Relaxed surfaces of TlCrTe2 (P-3m1)

Miller indices refer to the conventional cell with roughly a = 4.1 Å, c = 8.0 Å. A slab's termination, or an adsorbate's site, needn't be the most stable one. Unless it was free, the lattice is the bulk crystal's, which may come from another functional.

A (0001) slab (4 Cr, 8 Te and 4 Tl atoms), relaxed in r2SCAN:
16
Lattice="4.1126 0 0 0 7.1233 0 0 0 30.2925" pbc="T T F"
Tl 0 0.022 7.585
Te 0 2.389 9.713
Te 2.056 5.924 9.73
Cr 0 0.039 11.201
Cr 2.056 3.527 11.161
Te 0 4.748 12.615
Te 2.056 1.191 12.661
Tl 2.056 3.589 15.122
Tl 0 7.096 15.173
Te 0 2.371 17.634
Te 2.056 5.937 17.678
Cr 0 0.035 19.132
Cr 2.056 3.524 19.094
Te 2.056 1.173 20.579
Te 0 4.762 20.565
Tl 2.056 3.539 22.71

A (0001) slab (2 Cr, 4 Te and 2 Tl atoms, net moment 0.5 μB), relaxed in r2SCAN with the first 3 atoms held:
8
Lattice="4.1126 0 0 -2.0563 3.5616 0 0 0 27.7744" pbc="T T F"
Tl 0 0 12.628
Te 0 2.374 15.146
Cr 0 0 16.601
Te 0 2.374 7.413
Cr 0 0 8.806
Te 2.056 1.187 10.284
Te 2.056 1.187 18.148
Tl 0 0 20.306
